Relaxed surfaces of CsLa12Zn6Ge5AsO13 (P2/m)

Miller indices refer to the conventional cell with roughly a = 7.2 Å, b = 4.1 Å, c = 51.4 Å, beta = 90.1°. A slab's termination, or an adsorbate's site, needn't be the most stable one. Unless it was free, the lattice is the bulk crystal's, which may come from another functional.

A (210) slab (8 As, 8 Cs, 40 Ge, 96 La, 104 O and 48 Zn atoms), relaxed in r2SCAN with the first 129 atoms held:
304
Lattice="10.9748 0 0 -0.1918 51.3437 0 0 0 28.8986" pbc="T T F"
Zn 1.517 28.614 12.237
O 1.467 31.642 12.193
La 1.479 34.034 12.216
La 1.481 38.839 12.239
O 1.479 41.231 12.248
Zn 1.479 44.233 12.26
O 1.506 47.14 12.304
La 1.579 49.643 12.398
O 10.14 4.02 12.582
Zn 10.106 7.085 12.555
O 10.111 10.108 12.574
La 10.11 12.492 12.583
La 10.108 17.27 12.601
O 10.099 19.654 12.601
As 10.094 28.696 12.635
La 10.229 1.72 12.673
Zn 10.139 22.726 12.66
Ge 10.111 36.434 12.688
Ge 10.097 44.237 12.704
O 7.667 2.262 12.885
La 7.731 4.61 12.968
La 7.761 9.489 13.024
O 7.757 11.884 13.029
Zn 7.759 14.882 13.044
O 7.76 17.886 13.059
La 7.772 20.274 13.083
Cs 7.759 25.66 13.09
La 7.746 31.046 13.098
O 7.757 33.435 13.122
Zn 7.759 36.439 13.137
O 7.761 39.437 13.152
La 7.757 41.831 13.157
La 7.787 46.71 13.213
O 7.851 49.059 13.296
Ge 5.421 7.083 13.476
Ge 5.406 14.887 13.493
As 5.423 22.624 13.546
Zn 5.379 28.594 13.521
La 5.289 49.601 13.507
O 5.419 31.666 13.58
La 5.41 34.05 13.579
La 5.408 38.828 13.597
O 5.407 41.213 13.607
Zn 5.412 44.235 13.626
O 5.378 47.301 13.599
La 2.964 1.678 13.783
O 3.037 4.18 13.877
Zn 3.064 7.087 13.921
O 3.064 10.089 13.933
La 3.062 12.482 13.941
Zn 3.026 22.706 13.944
La 3.064 17.287 13.964
O 3.076 19.678 13.988
Ge 3.073 28.693 14.024
Ge 3.062 36.434 14.044
Ge 3.063 44.205 14.078
O 3.1 50.673 14.149
O 0.769 2.327 14.415
La 0.728 4.765 14.379
La 0.71 9.479 14.378
O 0.712 11.872 14.391
Zn 0.713 14.879 14.405
O 0.708 17.892 14.412
La 0.699 20.278 14.412
Cs 0.712 25.654 14.449
La 0.724 31.031 14.487
O 0.715 33.417 14.487
Zn 0.71 36.43 14.494
O 0.711 39.437 14.508
La 0.713 41.829 14.521
La 0.695 46.544 14.52
O 0.654 48.981 14.483
O 9.298 0.636 14.75
Ge 9.335 7.104 14.821
Ge 9.336 14.875 14.854
Ge 9.325 22.616 14.875
O 9.322 31.631 14.91
La 9.334 34.022 14.934
Zn 9.372 28.602 14.955
La 9.336 38.827 14.957
O 9.334 41.219 14.965
Zn 9.334 44.221 14.978
O 9.361 47.129 15.022
La 9.434 49.631 15.116
O 7.02 4.008 15.299
Zn 6.986 7.073 15.273
O 6.991 10.096 15.292
La 6.99 12.481 15.301
La 6.988 17.259 15.319
O 6.979 19.643 15.319
La 7.109 1.708 15.391
Zn 7.019 22.715 15.378
As 6.974 28.684 15.353
Ge 6.991 36.422 15.405
Ge 6.977 44.226 15.422
O 4.547 2.25 15.603
La 4.611 4.598 15.686
La 4.641 9.477 15.741
O 4.637 11.872 15.747
Zn 4.639 14.87 15.762
O 4.64 17.874 15.777
La 4.652 20.262 15.8
Cs 4.639 25.649 15.808
La 4.626 31.035 15.816
O 4.637 33.423 15.84
Zn 4.639 36.427 15.854
O 4.641 39.425 15.87
La 4.637 41.82 15.875
La 4.667 46.699 15.931
O 4.731 49.047 16.014
Ge 2.301 7.071 16.194
Ge 2.286 14.875 16.211
Zn 2.259 28.582 16.238
La 2.169 49.589 16.225
As 2.303 22.613 16.264
O 2.299 31.654 16.298
La 2.29 34.039 16.297
La 2.288 38.816 16.315
O 2.287 41.201 16.325
Zn 2.292 44.224 16.343
O 2.258 47.289 16.317
La 10.819 1.666 16.5
O 10.891 4.168 16.594
Zn 10.919 7.076 16.639
O 10.919 10.078 16.651
La 10.917 12.47 16.659
La -0.056 17.275 16.682
O -0.044 19.666 16.706
Zn 10.881 22.695 16.662
Ge 8.857 44.276 8.274
Zn 0.185 44.299 8.406
La 9.2 17.411 8.722
O 9.356 19.654 8.751
Ge 4.804 22.405 9.032
Ge 4.187 14.873 9.079
Zn 6.5 14.795 9.17
La 7.144 20.378 9.223
La 6.947 41.775 9.243
La 6.972 46.737 9.229
O 7.181 18.061 9.278
O 6.993 39.504 9.296
O 7.118 49.07 9.256
Cs 10.764 25.428 9.529
O 4.36 0.621 9.591
Ge 2.433 36.7 9.636
La 4.801 38.832 9.729
Zn 4.408 44.21 9.67
Zn 4.115 28.698 9.797
As 1.819 28.784 9.786
O 4.826 41.156 9.825
Ge 2.078 44.327 9.84
O 4.922 47.338 9.826
La 4.931 49.788 9.79
La 2.25 12.424 10.005
O 2.277 10.146 10.088
La 2.25 17.255 10.091
Zn 2.785 22.766 10.085
La 2.252 1.675 10.164
O 2.222 3.941 10.223
Zn 10.819 14.796 10.231
O 10.805 17.782 10.343
O 2.099 19.479 10.332
O 10.833 2.34 10.4
La 0.001 4.577 10.438
Ge 8.844 7.091 10.414
La -0.073 20.281 10.404
La 0.073 9.511 10.491
La 10.851 31.171 10.543
Zn 0.275 36.419 10.465
O 0.118 11.847 10.571
Ge 8.448 14.856 10.616
O 10.806 33.421 10.638
La -0.136 41.788 10.597
Zn 8.632 44.255 10.731
La -0.127 46.77 10.677
As 8.579 22.554 10.808
O 10.727 39.565 10.811
La 8.528 38.823 10.914
O 8.49 41.314 10.944
O 10.715 49.062 10.937
Zn 8.321 28.561 11.044
La 8.614 34.034 11.031
O 8.47 47.272 11.002
La 8.408 49.618 11.037
La 6.02 1.83 11.063
Zn 6.094 22.748 11.107
Ge 6.047 28.856 11.114
O 8.724 31.716 11.113
Ge 6.289 36.411 11.195
Zn 6.661 7.052 11.268
La 6.2 17.312 11.265
O 6.195 19.712 11.345
Ge 6.233 44.254 11.289
O 6.049 4.117 11.393
La 6.131 12.429 11.405
Cs 3.954 25.671 11.354
O 6.211 50.782 11.502
O 6.034 10.2 11.577
Zn 3.922 14.863 11.554
Zn 3.836 36.331 11.634
La 3.834 4.773 11.697
La 3.827 9.472 11.704
O 3.785 11.957 11.734
O 3.867 17.814 11.74
La 3.832 20.248 11.69
O 3.931 2.297 11.815
La 3.838 41.807 11.824
La 3.847 46.622 11.752
O 3.794 49.051 11.766
La 3.793 31.128 11.935
O 3.857 39.422 11.862
Ge 1.542 7.119 11.997
O 1.448 0.636 12.097
Ge 1.496 14.924 12.072
Ge 1.474 22.763 12.109
O 3.71 33.339 12.14
O 8.689 17.983 16.764
Ge -0.057 28.585 16.805
Ge -0.066 36.381 16.826
O -0.025 50.673 16.802
Ge -0.119 44.189 16.902
O 8.541 11.889 17.037
La 8.616 20.185 16.966
O 8.604 2.258 17.132
La 8.551 4.686 17.146
La 8.56 9.501 17.074
O 8.467 49.012 17.084
Cs 8.613 25.638 17.197
La 8.577 31.063 17.203
O 8.528 33.48 17.16
O 8.613 39.347 17.166
La 8.572 41.834 17.196
La 8.563 46.535 17.201
Zn 8.564 14.979 17.265
Zn 8.481 36.449 17.339
O 6.365 41.107 17.321
O 6.186 0.528 17.397
La 6.266 38.877 17.494
O 6.348 47.192 17.506
Ge 6.166 7.056 17.61
O 6.199 31.576 17.568
La 6.2 34.003 17.63
Zn 5.737 44.256 17.631
Ge 6.109 14.904 17.705
O 3.713 19.607 17.806
Ge 6.325 22.766 17.797
Zn 6.307 28.524 17.762
La 6.378 49.478 17.835
La 3.99 1.691 17.861
O 3.928 4.037 17.897
La 3.794 17.269 17.864
Zn 4.017 22.727 17.937
O 1.683 2.247 17.962
O 3.91 9.995 17.955
La 3.871 12.485 17.984
O 1.673 11.743 18.087
As 3.818 28.664 18.143
La 1.55 4.539 18.221
Zn 3.767 7.055 18.168
O 1.609 17.906 18.244
La 1.56 9.52 18.301
La 1.564 20.144 18.346
Ge 3.935 36.44 18.273
O 1.307 39.46 18.329
Zn 1.139 14.875 18.432
La 1.349 41.795 18.408
La 1.483 31.032 18.496
Ge 3.553 44.218 18.485
La 1.422 46.731 18.46
O 1.565 48.969 18.499
O 10.284 31.824 18.598
O 1.589 33.51 18.553
Zn 1.56 36.506 18.715
O 10.176 47.367 18.676
La 10.146 49.634 18.734
Zn 9.573 28.512 18.809
La 10.147 34.066 18.811
O 10.121 41.158 18.812
La 10.151 38.877 18.896
La 7.467 1.521 19.109
O 7.477 3.971 19.073
Ge 10.321 6.982 19.059
O 7.575 10.154 19.075
As 10.554 22.5 19.12
Zn 8.266 22.658 19.091
Zn 7.991 7.098 19.23
La 7.6 12.479 19.17
Cs 1.361 25.835 19.168
Ge 9.958 14.63 19.272
O 8.038 50.688 19.309
O 5.28 2.24 19.643
O 5.408 11.807 19.602
O 5.225 33.247 19.622
La 5.427 4.572 19.669
La 5.453 9.534 19.654
La 5.255 30.941 19.668
Zn 5.883 36.508 19.718
Ge 8.196 36.429 19.814
Ge 7.554 28.796 19.879
O 3.056 31.645 20.13
La 3.196 33.908 20.16
Zn 1.24 7.01 20.493
Cs 5.707 25.828 20.525
Ge 3.543 7.035 20.627

A (21-1) slab (8 As, 8 Cs, 40 Ge, 96 La, 104 O and 48 Zn atoms), relaxed in r2SCAN with the first 130 atoms held:
304
Lattice="10.9748 0 0 -3.3118 51.4039 0 0 0 29.0433" pbc="T T F"
La -0.867 17.364 12.217
Ge 1.481 7.197 12.256
Cs 7.759 25.768 12.262
La 5.41 34.172 12.307
Ge 3.063 44.339 12.268
O 5.419 31.791 12.433
O 0.654 49.13 12.42
O 1.443 0.734 12.528
La 10.11 12.592 12.452
La 7.772 20.389 12.539
Zn 5.379 28.72 12.536
O 10.111 10.21 12.568
O 7.76 18.003 12.641
Ge 3.062 36.577 12.645
La 0.695 46.698 12.585
Zn 10.106 7.19 12.71
Zn 7.759 15.002 12.786
La 0.713 41.99 12.835
O 10.14 4.131 12.898
O 7.757 12.007 12.929
As 5.423 22.76 12.877
O 0.711 39.6 12.949
Ge 3.073 28.846 13.034
La -1.541 49.812 13.017
La 10.229 1.839 13.111
La 7.761 9.616 13.05
Zn 0.71 36.597 13.094
O -1.614 47.308 13.056
Ge 5.406 15.031 13.234
O 0.715 33.588 13.246
Zn -1.641 44.403 13.165
O 7.667 2.391 13.294
La 7.731 4.741 13.252
Zn 3.026 22.863 13.27
O -1.641 41.405 13.312
La 0.724 31.205 13.372
La -1.639 39.015 13.43
O 3.076 19.842 13.475
Ge 5.421 7.237 13.629
La 3.064 17.452 13.577
Cs 0.712 25.834 13.619
Ge 6.977 44.431 13.609
La -1.641 34.216 13.661
La 3.062 12.653 13.808
O -1.653 31.826 13.764
O 3.064 10.263 13.927
La 0.699 20.463 13.866
O 4.731 49.277 13.945
O 0.708 18.08 13.992
Zn -1.603 28.805 13.968
Ge 6.991 36.637 14.005
La 4.667 46.927 13.986
Zn 3.064 7.265 14.073
Zn 0.713 15.071 14.144
La 2.169 49.829 14.127
La 2.964 1.856 14.221
O 3.037 4.36 14.183
Ge 9.325 22.822 14.205
La 4.637 42.052 14.188
O 0.712 12.068 14.289
O 4.641 39.661 14.309
O 2.258 47.537 14.34
La 0.71 9.678 14.403
As 6.974 28.908 14.361
Zn 4.639 36.666 14.453
Zn 2.292 44.478 14.529
Ge 9.336 15.091 14.593
O 4.637 33.665 14.597
La 0.728 4.97 14.653
Zn 7.019 22.948 14.702
La 4.626 31.279 14.7
O 2.287 41.458 14.67
O -0.02 50.934 14.711
O 0.769 2.538 14.819
O 6.979 19.877 14.805
La 2.288 39.076 14.787
La 6.988 17.496 14.932
Ge 9.335 7.329 14.971
Cs 4.639 25.9 14.976
La 2.29 34.304 15.021
Ge -0.057 44.471 14.982
O 2.299 31.923 15.148
O -2.466 49.262 15.134
O 9.298 0.866 15.242
La 6.99 12.724 15.166
O 6.991 10.342 15.283
La 4.652 20.521 15.253
Zn 2.259 28.853 15.251
La -2.425 46.83 15.3
Zn 6.986 7.322 15.424
O 4.64 18.135 15.356
Ge -0.058 36.709 15.359
Zn 4.639 15.134 15.5
La -2.407 42.122 15.55
O 7.02 4.263 15.612
O 4.637 12.139 15.643
As 2.303 22.892 15.592
Ge -0.047 28.978 15.748
O -2.409 39.732 15.664
La 6.314 49.945 15.732
La 7.109 1.971 15.826
La 4.641 9.748 15.765
Zn 8.565 36.729 15.809
O 6.241 47.441 15.77
Ge 2.286 15.163 15.948
Zn 6.214 44.535 15.88
O 4.547 2.523 16.008
La 4.611 4.873 15.967
Zn -0.094 22.996 15.985
O 8.57 33.72 15.96
O 6.214 41.537 16.026
La 8.579 31.337 16.087
La 6.216 39.147 16.144
O -0.044 19.974 16.189
Ge 2.301 7.369 16.344
La -0.056 17.584 16.292
Cs 8.566 25.966 16.334
Ge 3.857 44.563 16.323
La 6.214 34.348 16.376
La -0.058 12.785 16.523
O 6.202 31.958 16.478
O -0.056 10.395 16.641
La 8.554 20.595 16.58
O 8.563 18.212 16.707
Zn 6.252 28.937 16.682
Ge 3.871 36.769 16.719
La 1.547 47.059 16.7
O 1.611 49.409 16.659
Zn -0.056 7.397 16.788
La -0.951 49.961 16.842
Cs 6.936 20.084 7.759
Ge 4.717 22.631 8.329
Cs -0.187 25.409 8.749
As 1.89 28.763 8.669
Ge 4.152 14.834 8.783
Zn 4.183 28.648 8.778
Zn 6.46 14.812 8.905
Ge 5.709 44.23 9.206
O -0.038 33.391 9.349
Zn 8.013 44.272 9.318
La -0.094 31.137 9.435
Zn 2.709 22.799 9.477
Ge 6.362 36.208 9.617
La 2.223 17.315 9.688
O 2.24 19.563 9.71
La 8.742 34.088 9.792
La 2.252 12.383 9.901
O 3.963 49.056 9.923
La 0.06 20.263 10.046
As 8.616 22.349 9.984
O 8.802 31.786 10.035
La 3.825 46.719 10.025
O 4.351 0.561 10.104
O 2.286 10.109 10.1
Zn 8.337 28.557 10.097
Ge 6.075 28.913 10.123
Zn -0.298 14.868 10.19
O 0.061 17.941 10.17
Zn 6.188 22.659 10.301
La 3.798 41.799 10.3
Ge 8.348 14.871 10.36
Zn 4.202 36.511 10.434
La 1.779 49.78 10.424
O 2.22 3.946 10.543
La 0.078 9.493 10.528
O 0.129 11.821 10.481
O 3.763 39.536 10.544
La 2.25 1.67 10.584
Ge 8.841 7.086 10.574
Cs 4.03 25.694 10.583
Zn 1.278 44.25 10.575
O 1.786 47.326 10.601
La -0.004 4.58 10.727
Ge -1.057 44.38 10.737
O 10.818 2.355 10.799
La 3.772 31.155 10.846
O 1.628 41.258 10.827
O 6.111 19.563 10.946
O 3.658 33.38 10.946
La 1.578 38.933 10.886
La 6.148 17.325 11.039
La 1.47 34.129 10.989
Zn 1.635 28.599 11.088
O 1.391 31.649 11.123
La 3.897 20.326 11.172
Ge -0.755 36.546 11.156
La 6.144 12.467 11.257
Zn 3.926 14.933 11.258
Zn 6.66 7.09 11.426
O 3.817 17.84 11.354
La 6.007 1.851 11.496
Ge 1.411 22.748 11.489
La 7.717 46.849 11.458
O 6.04 10.246 11.561
O 3.796 12.01 11.63
As -0.811 28.664 11.595
Zn 7.775 36.631 11.601
La 7.727 41.888 11.625
O 7.58 49.155 11.604
O 6.042 4.16 11.711
La 3.835 9.525 11.74
Zn 5.471 44.336 11.666
La 5.273 49.706 11.655
Ge 1.523 14.952 11.812
O 5.337 47.364 11.753
Zn -0.978 22.844 11.887
O 7.648 39.679 11.934
La 3.831 4.838 11.975
La 7.748 31.199 12.004
O 7.782 33.582 11.95
O 5.383 41.434 11.991
La 5.459 38.944 12.079
O 3.067 50.891 12.074
O 3.922 2.374 12.223
O -0.843 19.753 12.169
La 10.799 1.97 16.895
O -0.092 4.468 16.906
Zn 8.609 15.198 16.908
La 1.532 42.159 16.905
O 8.545 12.233 16.951
Ge 6.174 22.992 17.039
O 1.488 39.733 16.981
O -0.884 47.627 16.986
La 8.561 9.827 17.092
As 3.819 29.129 17.098
O 1.567 33.877 17.255
Zn 1.447 36.763 17.284
O -0.84 41.643 17.332
Zn -0.776 44.616 17.295
La 8.55 5.036 17.419
Ge 6.155 15.228 17.412
La 1.518 31.382 17.376
O -3.145 51.067 17.355
O 8.595 2.609 17.529
O 3.903 20.102 17.494
O -0.677 32.137 17.482
La -0.839 39.225 17.48
La 3.842 17.646 17.607
Zn 3.808 23.058 17.6
La -0.781 34.355 17.558
O 1.64 18.38 17.733
O 5.35 49.431 17.731
Ge 6.162 7.434 17.762
La 3.856 12.864 17.837
La 1.512 20.645 17.767
Zn -1.378 28.86 17.764
Ge 7.738 44.61 17.799
O 6.187 0.895 17.89
O 3.896 10.393 17.943
O 1.651 12.146 18.023
La 5.446 46.96 17.974
O 3.926 4.427 18.206
Zn 1.052 15.266 18.159
Ge 7.868 36.818 18.229
La 5.425 42.233 18.221
O 3.231 47.637 18.246
La 3.989 2.079 18.291
O 1.686 2.627 18.343
Zn 3.758 7.447 18.32
La 1.554 9.919 18.323
Zn 8.157 23.188 18.341
As -0.514 22.96 18.412
O 5.219 33.784 18.403
O 5.513 39.756 18.369
O 3.231 41.469 18.361
La 1.542 4.923 18.496
Cs 1.669 26.182 18.524
Zn 2.626 44.711 18.524
La 3.258 49.932 18.456
La 5.25 31.447 18.577
Zn 5.486 36.771 18.619
La 3.104 39.223 18.638
O 7.6 19.987 18.661
La 7.633 17.682 18.813
Ge 7.553 29.291 18.789
La 7.614 12.899 19.044
Ge 9.86 15.293 19.045
O 3.053 32.118 18.994
La 3.101 34.395 18.96
O 7.587 10.584 19.068
La 5.529 20.641 19.095
O -1.54 49.443 19.115
Ge 10.321 7.433 19.209
O 5.431 18.379 19.161
La -1.704 47.208 19.199
La 7.025 50.136 19.342
O 7.474 4.426 19.38
Zn 7.988 7.552 19.382
O -1.81 40.051 19.446
La -1.775 42.364 19.408
Ge 0.466 44.736 19.429
O 7.06 47.873 19.406
La 7.467 1.979 19.546
O 5.421 12.277 19.471
La 5.449 9.999 19.657
Zn -1.151 36.821 19.675
Ge 1.165 36.921 19.753
La 5.424 5.053 19.948
O 6.997 41.667 19.867
O 4.927 51.223 19.862
O 5.28 2.725 20.044
La 7.132 39.42 19.999
Zn 1.243 7.524 20.637
Ge 3.545 7.58 20.777

A (210) slab (8 As, 8 Cs, 40 Ge, 96 La, 104 O and 48 Zn atoms), relaxed in r2SCAN with the first 129 atoms held:
304
Lattice="10.9748 0 0 -0.1918 51.3437 0 0 0 28.8986" pbc="T T F"
Zn 1.517 28.614 12.237
O 1.467 31.642 12.193
La 1.479 34.034 12.216
La 1.481 38.839 12.239
O 1.479 41.231 12.248
Zn 1.479 44.233 12.26
O 1.506 47.14 12.304
La 1.579 49.643 12.398
O 10.14 4.02 12.582
Zn 10.106 7.085 12.555
O 10.111 10.108 12.574
La 10.11 12.492 12.583
La 10.108 17.27 12.601
O 10.099 19.654 12.601
As 10.094 28.696 12.635
La 10.229 1.72 12.673
Zn 10.139 22.726 12.66
Ge 10.111 36.434 12.688
Ge 10.097 44.237 12.704
O 7.667 2.262 12.885
La 7.731 4.61 12.968
La 7.761 9.489 13.024
O 7.757 11.884 13.029
Zn 7.759 14.882 13.044
O 7.76 17.886 13.059
La 7.772 20.274 13.083
Cs 7.759 25.66 13.09
La 7.746 31.046 13.098
O 7.757 33.435 13.122
Zn 7.759 36.439 13.137
O 7.761 39.437 13.152
La 7.757 41.831 13.157
La 7.787 46.71 13.213
O 7.851 49.059 13.296
Ge 5.421 7.083 13.476
Ge 5.406 14.887 13.493
As 5.423 22.624 13.546
Zn 5.379 28.594 13.521
La 5.289 49.601 13.507
O 5.419 31.666 13.58
La 5.41 34.05 13.579
La 5.408 38.828 13.597
O 5.407 41.213 13.607
Zn 5.412 44.235 13.626
O 5.378 47.301 13.599
La 2.964 1.678 13.783
O 3.037 4.18 13.877
Zn 3.064 7.087 13.921
O 3.064 10.089 13.933
La 3.062 12.482 13.941
Zn 3.026 22.706 13.944
La 3.064 17.287 13.964
O 3.076 19.678 13.988
Ge 3.073 28.693 14.024
Ge 3.062 36.434 14.044
Ge 3.063 44.205 14.078
O 3.1 50.673 14.149
O 0.769 2.327 14.415
La 0.728 4.765 14.379
La 0.71 9.479 14.378
O 0.712 11.872 14.391
Zn 0.713 14.879 14.405
O 0.708 17.892 14.412
La 0.699 20.278 14.412
Cs 0.712 25.654 14.449
La 0.724 31.031 14.487
O 0.715 33.417 14.487
Zn 0.71 36.43 14.494
O 0.711 39.437 14.508
La 0.713 41.829 14.521
La 0.695 46.544 14.52
O 0.654 48.981 14.483
O 9.298 0.636 14.75
Ge 9.335 7.104 14.821
Ge 9.336 14.875 14.854
Ge 9.325 22.616 14.875
O 9.322 31.631 14.91
La 9.334 34.022 14.934
Zn 9.372 28.602 14.955
La 9.336 38.827 14.957
O 9.334 41.219 14.965
Zn 9.334 44.221 14.978
O 9.361 47.129 15.022
La 9.434 49.631 15.116
O 7.02 4.008 15.299
Zn 6.986 7.073 15.273
O 6.991 10.096 15.292
La 6.99 12.481 15.301
La 6.988 17.259 15.319
O 6.979 19.643 15.319
La 7.109 1.708 15.391
Zn 7.019 22.715 15.378
As 6.974 28.684 15.353
Ge 6.991 36.422 15.405
Ge 6.977 44.226 15.422
O 4.547 2.25 15.603
La 4.611 4.598 15.686
La 4.641 9.477 15.741
O 4.637 11.872 15.747
Zn 4.639 14.87 15.762
O 4.64 17.874 15.777
La 4.652 20.262 15.8
Cs 4.639 25.649 15.808
La 4.626 31.035 15.816
O 4.637 33.423 15.84
Zn 4.639 36.427 15.854
O 4.641 39.425 15.87
La 4.637 41.82 15.875
La 4.667 46.699 15.931
O 4.731 49.047 16.014
Ge 2.301 7.071 16.194
Ge 2.286 14.875 16.211
Zn 2.259 28.582 16.238
La 2.169 49.589 16.225
As 2.303 22.613 16.264
O 2.299 31.654 16.298
La 2.29 34.039 16.297
La 2.288 38.816 16.315
O 2.287 41.201 16.325
Zn 2.292 44.224 16.343
O 2.258 47.289 16.317
La 10.819 1.666 16.5
O 10.891 4.168 16.594
Zn 10.919 7.076 16.639
O 10.919 10.078 16.651
La 10.917 12.47 16.659
La -0.056 17.275 16.682
O -0.044 19.666 16.706
Zn 10.881 22.695 16.662
Ge 8.855 44.259 8.273
Zn 0.184 44.299 8.403
Ge 4.841 22.999 9.008
Ge 4.151 14.895 9.053
Zn 6.459 14.896 9.167
La 6.972 46.736 9.226
La 6.836 31.159 9.258
O 6.958 33.406 9.308
O 6.975 39.502 9.322
La 6.948 41.785 9.256
O 7.118 49.065 9.254
Cs 10.708 25.419 9.492
O 4.359 0.615 9.591
Ge 2.533 36.464 9.589
La 4.762 34.113 9.711
La 4.782 38.859 9.713
Zn 4.409 44.213 9.661
Zn 4.191 28.604 9.844
As 1.891 28.787 9.799
O 4.78 31.795 9.759
O 4.81 41.171 9.812
Ge 2.077 44.317 9.838
O 4.923 47.331 9.828
La 4.93 49.787 9.79
La 2.256 12.428 10.03
O 2.286 10.146 10.097
La 2.241 17.379 10.052
Zn 2.746 22.7 10.063
La 2.25 1.675 10.164
O 2.223 3.94 10.223
O 2.232 19.643 10.186
O 10.834 2.338 10.402
La 0.001 4.579 10.439
Ge 8.845 7.08 10.416
La 0.079 9.513 10.488
Zn 10.675 14.898 10.462
La 0.012 20.259 10.533
Zn 0.367 36.452 10.476
O 0.125 11.829 10.575
Ge 8.347 14.869 10.626
O 0.088 17.935 10.582
La -0.1 31.067 10.581
La -0.131 41.795 10.593
As 8.7 22.446 10.719
Zn 8.535 28.605 10.722
O 10.751 33.309 10.737
Zn 8.632 44.258 10.733
La -0.126 46.77 10.679
O 10.747 39.555 10.774
O 8.487 31.576 10.866
La 8.55 34.053 10.906
La 8.541 38.83 10.924
O 8.501 41.302 10.946
O 10.714 49.059 10.936
Zn 6.31 22.613 10.951
O 8.469 47.267 11
La 8.407 49.617 11.036
La 6.02 1.832 11.064
Ge 6.176 28.688 11.164
Ge 6.246 36.451 11.221
Zn 6.664 7.054 11.268
Ge 6.231 44.244 11.286
O 6.048 4.114 11.395
La 6.144 12.435 11.383
La 6.158 17.34 11.397
Zn 3.935 14.9 11.515
Cs 3.947 25.593 11.468
O 6.212 50.778 11.501
O 6.048 10.195 11.566
O 6.067 19.561 11.606
La 3.833 4.774 11.697
La 3.839 9.475 11.702
O 3.797 11.947 11.739
La 3.887 20.289 11.738
Zn 3.787 36.456 11.734
O 3.93 2.295 11.815
O 3.807 17.807 11.755
La 3.818 31.081 11.799
O 3.84 33.491 11.822
O 3.852 39.41 11.837
La 3.836 41.821 11.828
La 3.848 46.621 11.755
O 3.794 49.048 11.766
Ge 1.542 7.115 12
O 1.448 0.633 12.098
Ge 1.532 14.889 12.074
Ge 1.478 22.704 12.11
Ge -0.051 28.644 16.762
Ge -0.107 36.418 16.824
O -0.025 50.673 16.801
Ge -0.119 44.192 16.898
O 8.604 2.26 17.132
La 8.55 4.688 17.144
La 8.561 9.49 17.071
O 8.546 11.897 17.062
O 8.558 17.818 17.078
La 8.585 20.238 17.099
O 8.467 49.013 17.083
Zn 8.611 14.858 17.167
Cs 8.474 25.679 17.225
La 8.513 31.014 17.192
O 8.589 33.507 17.151
O 8.602 39.361 17.158
La 8.56 41.835 17.196
La 8.564 46.536 17.202
O 6.323 31.745 17.285
O 6.351 41.114 17.332
O 6.186 0.529 17.398
Zn 8.463 36.41 17.384
La 6.243 33.967 17.502
La 6.254 38.875 17.515
O 6.349 47.193 17.503
Ge 6.167 7.063 17.613
Zn 5.734 44.255 17.63
Ge 6.151 14.858 17.679
Ge 6.142 22.7 17.728
La 6.378 49.479 17.835
La 3.99 1.693 17.862
O 3.928 4.04 17.899
Zn 6.132 28.648 17.917
O 1.683 2.248 17.962
O 3.897 10.005 17.952
La 3.857 12.481 17.974
La 3.842 17.261 17.995
O 3.913 19.732 18.019
O 1.651 11.753 18.125
La 1.549 4.54 18.219
Zn 3.766 7.052 18.166
O 1.648 18.006 18.161
As 3.7 28.728 18.198
La 1.554 9.515 18.305
La 1.524 20.259 18.32
O 1.358 33.376 18.323
Ge 4.054 36.441 18.273
O 1.298 39.478 18.323
Zn 1.051 14.859 18.424
Zn 3.772 22.73 18.355
La 1.406 31.052 18.37
Zn 1.727 36.413 18.436
La 1.344 41.798 18.41
Ge 3.553 44.226 18.483
La 1.422 46.731 18.46
O 1.564 48.97 18.498
O 10.196 31.689 18.695
O 10.175 47.368 18.676
La 10.146 49.634 18.735
Zn 9.641 28.487 18.788
La 10.17 33.945 18.841
O 10.112 41.163 18.802
La 10.142 38.883 18.869
Zn 8.132 22.73 19.024
La 7.468 1.522 19.108
O 7.475 3.976 19.071
Ge 10.321 6.988 19.061
O 7.587 10.138 19.086
O 7.596 19.528 19.122
As 10.423 22.462 19.091
Zn 7.989 7.098 19.238
La 7.615 12.454 19.184
La 7.624 17.215 19.186
Cs 1.244 25.697 19.173
Ge 9.86 14.847 19.314
O 8.038 50.691 19.308
O 5.281 2.242 19.644
La 5.45 9.526 19.643
O 5.421 11.807 19.578
O 5.428 17.911 19.596
La 5.536 20.169 19.629
La 5.427 4.574 19.671
Zn 5.943 36.415 19.731
Ge 8.249 36.416 19.848
Ge 7.6 28.54 19.884
Zn 1.239 7.01 20.496
Ge 3.543 7.047 20.627
Cs 5.214 26.124 20.584
